Relaxed structures: Cmcm ZrSi2(001) on C2/c Ta2O5(100)

3 cells of ZrSi2(001) on 3 of Ta2O5(100), with [1-10] along [011]; the film is strained by +2.1% and −4.3% in the plane and +0.5% along its normal. The learned potential PET-MAD placed the film on the substrate, for up to three pairs of terminations. DFT then relaxed up to 6 Å on each side of the interface, with the rest of the substrate held and the rest of the film rigid, and the same atoms of each slab alone.

The interface (90 O, 42 Si, 36 Ta and 21 Zr atoms), relaxed in r2SCAN+rVV10:
189
Lattice="4.8378 5.5109 0 -9.6756 5.5109 0 0 0 44.8" pbc="T T F"
O -0.148 2.388 7.148
O -4.7 5.141 7.15
O 0.137 5.141 7.15
O -4.986 7.898 7.148
O -0.148 7.898 7.148
O -4.7 10.652 7.15
Ta -1.083 0.892 7.955
O -2.568 2.119 7.963
Ta -3.764 3.646 7.957
Ta 1.074 3.646 7.957
O -7.12 4.876 7.962
O -2.282 4.876 7.962
O 2.556 4.876 7.962
Ta -5.921 6.403 7.955
Ta -1.083 6.403 7.955
O -7.406 7.63 7.963
O -2.568 7.63 7.963
Ta -3.764 9.157 7.957
O -0.495 0.986 9.75
O -4.346 3.737 9.753
O 0.492 3.737 9.753
O -5.333 6.497 9.75
O -0.495 6.497 9.75
O -4.346 9.248 9.753
O -2.139 2.864 11.09
O -7.536 5.619 11.09
O -2.698 5.619 11.09
O 2.139 5.619 11.09
O -6.977 8.375 11.09
O -2.139 8.375 11.09
Ta -1.194 1.339 11.484
Ta -3.643 4.095 11.485
Ta 1.195 4.095 11.485
Ta -6.031 6.85 11.484
Ta -1.193 6.85 11.484
Ta -3.643 9.606 11.485
O 0.348 2.291 12.299
O -5.186 5.046 12.299
O -0.348 5.046 12.299
O -4.49 7.802 12.299
O 0.348 7.802 12.299
O -5.186 10.557 12.299
O -2.071 1.221 13.403
O -2.767 3.976 13.403
O 2.071 3.976 13.403
O -6.909 6.731 13.403
O -2.071 6.731 13.403
O -2.767 9.487 13.403
Ta -3.607 2.188 14.22
Ta 1.231 2.188 14.22
Ta -6.069 4.943 14.22
Ta -1.231 4.943 14.22
Ta 3.607 4.943 14.22
Ta -3.607 7.699 14.22
O 0.273 0.659 14.605
O -5.111 3.414 14.605
O -0.273 3.414 14.605
O -4.565 6.17 14.605
O 0.273 6.17 14.605
O -5.111 8.925 14.605
O -2.879 2.548 15.951
O 1.959 2.548 15.951
O -6.797 5.304 15.951
O -1.959 5.304 15.951
O 2.879 5.304 15.951
O -2.879 8.059 15.951
O -0.273 1.682 17.296
O -4.565 4.437 17.296
O 0.273 4.437 17.296
O -5.111 7.193 17.296
O -0.273 7.193 17.296
O -4.565 9.948 17.296
Ta -3.607 2.908 17.681
Ta 1.231 2.908 17.681
Ta -6.069 5.664 17.681
Ta -1.231 5.664 17.681
Ta 3.607 5.664 17.681
Ta -3.607 8.419 17.681
O -2.071 3.876 18.498
O 2.767 3.876 18.498
O -7.605 6.631 18.498
O -2.767 6.631 18.498
O 2.071 6.631 18.498
O -2.071 9.387 18.498
O -4.495 2.801 19.598
O 0.353 2.804 19.614
O -0.342 5.55 19.591
O -5.18 5.582 19.611
O 4.485 5.566 19.601
O -4.486 8.32 19.609
Ta -6.051 3.782 20.37
Ta -1.2 3.773 20.418
Ta 1.187 6.522 20.394
Ta -6.051 9.274 20.366
Ta -8.515 6.538 20.464
Ta -3.664 6.546 20.473
O -2.161 2.241 20.815
O -7.523 5.01 20.816
O -2.685 5.026 20.82
O 2.162 5.008 20.84
O -6.979 7.76 20.836
O -2.147 7.776 20.847
O -0.458 4.12 22.133
O -5.232 4.172 22.08
O 0.411 6.777 22.13
O -5.239 9.662 22.104
O 0.498 1.306 22.212
O -4.287 6.911 22.263
O -2.725 3.178 23.38
O 2.162 3.305 23.734
O -6.963 6.021 23.675
O -2.091 6 23.683
Ta 3.732 4.397 23.788
Ta -5.824 4.533 23.807
Ta 1.166 7.117 23.824
Ta -1.211 4.234 23.895
Ta 1.213 1.687 23.997
O 2.793 6.066 23.976
Ta -3.429 7.234 23.982
O -2.616 8.974 23.951
O -0.455 2.562 24.54
O -4.985 2.847 24.545
O 0.331 5.294 24.62
O -4.545 5.702 24.836
O -5.155 8.358 24.794
O -9.423 5.4 24.851
Zr -1.288 1.143 26.319
Si 0.871 5.621 26.291
Si -5.872 8.016 26.349
Zr -7.897 4.671 26.395
Si -5.281 5.649 26.53
Si -2.4 7.336 26.546
Zr -4.584 2.805 26.631
Si -2.046 3.895 26.611
Si 1.407 1.902 26.684
Si -0.403 2.957 28.227
Zr 2.209 3.933 28.218
Si -4.924 10.48 28.222
Si -3.622 4.793 28.283
Zr -1.024 5.76 28.346
Si 1.652 6.845 28.336
Si -1.725 8.672 28.346
Si -6.886 6.516 28.439
Zr -4.322 7.524 28.431
Si -5.579 9.169 30.149
Zr -1.286 1.05 30.173
Si 1.265 2.016 30.161
Zr -4.538 2.886 30.169
Si -1.953 3.844 30.174
Zr -7.809 4.707 30.198
Si 0.925 5.471 30.153
Si -5.202 5.632 30.23
Si -2.327 7.288 30.207
Si -0.398 2.946 32.031
Zr 2.173 3.888 32.032
Si -3.623 4.783 32.031
Zr -1.052 5.725 32.032
Si -6.849 6.62 32.031
Si 1.574 6.839 32.032
Zr -4.278 7.562 32.032
Si -1.651 8.676 32.032
Si -4.876 10.513 32.032
Zr -1.308 1.06 33.849
Si 1.269 2.003 33.834
Zr -4.534 2.897 33.849
Si -1.956 3.84 33.834
Zr -7.759 4.734 33.849
Si -5.181 5.676 33.834
Si 0.891 5.442 33.874
Si -2.334 7.279 33.874
Si -5.56 9.116 33.874
Si -0.394 2.927 35.741
Zr 2.173 3.906 35.744
Si -3.62 4.764 35.741
Zr -1.052 5.743 35.744
Si -6.845 6.601 35.741
Si 1.56 6.825 35.712
Zr -4.278 7.58 35.744
Si -1.665 8.662 35.712
Si -4.89 10.499 35.712
Si 1.242 1.937 37.399
Si -1.983 3.774 37.399
Si -5.208 5.611 37.399
Zr -1.338 1.041 37.494
Zr -4.563 2.878 37.494
Zr -7.789 4.715 37.494
Si 0.933 5.669 37.68
Si -2.292 7.506 37.68
Si -5.518 9.343 37.68

The strained slab of Cmcm ZrSi2(001) alone (42 Si and 21 Zr atoms), relaxed in r2SCAN+rVV10:
63
Lattice="4.8378 5.5109 0 -9.6756 5.5109 0 0 0 25.6" pbc="T T F"
Si 0.903 5.66 7.157
Si -2.323 7.497 7.157
Si -5.548 9.334 7.157
Zr -1.371 1.034 7.31
Zr -4.596 2.87 7.31
Zr -7.821 4.707 7.31
Si 1.22 1.974 7.371
Si -2.005 3.811 7.371
Si -5.23 5.648 7.371
Si -0.417 2.937 9.03
Si -3.642 4.774 9.03
Si -6.867 6.611 9.03
Zr 2.14 3.939 9.067
Zr -1.085 5.776 9.067
Si 1.543 6.855 9.099
Zr -4.31 7.613 9.067
Si -1.682 8.692 9.099
Si -4.907 10.529 9.099
Si 1.22 2.017 10.943
Si -2.005 3.854 10.943
Si 0.849 5.476 10.937
Si -5.23 5.691 10.943
Si -2.377 7.313 10.937
Si -5.602 9.15 10.937
Zr -1.36 1.059 10.958
Zr -4.585 2.896 10.958
Zr -7.811 4.733 10.958
Si -0.442 2.959 12.802
Zr 2.129 3.901 12.803
Si -3.668 4.796 12.802
Zr -1.096 5.738 12.803
Si -6.893 6.633 12.802
Si 1.53 6.852 12.802
Zr -4.321 7.575 12.803
Si -1.695 8.689 12.802
Si -4.92 10.526 12.802
Zr -1.352 1.074 14.62
Si 1.225 2.016 14.604
Zr -4.578 2.911 14.62
Si -2 3.853 14.604
Zr -7.803 4.748 14.62
Si 0.847 5.455 14.645
Si -5.225 5.69 14.604
Si -2.378 7.292 14.645
Si -5.604 9.129 14.645
Si -0.438 2.941 16.512
Zr 2.129 3.92 16.515
Si -3.663 4.778 16.512
Zr -1.097 5.756 16.515
Si -6.889 6.615 16.512
Si 1.516 6.839 16.483
Zr -4.322 7.593 16.515
Si -1.709 8.676 16.483
Si -4.934 10.513 16.483
Si 1.198 1.951 18.17
Si -2.027 3.788 18.17
Si -5.252 5.625 18.17
Zr -1.382 1.054 18.264
Zr -4.607 2.892 18.264
Zr -7.833 4.728 18.264
Si 0.889 5.683 18.451
Si -2.336 7.52 18.451
Si -5.561 9.357 18.451
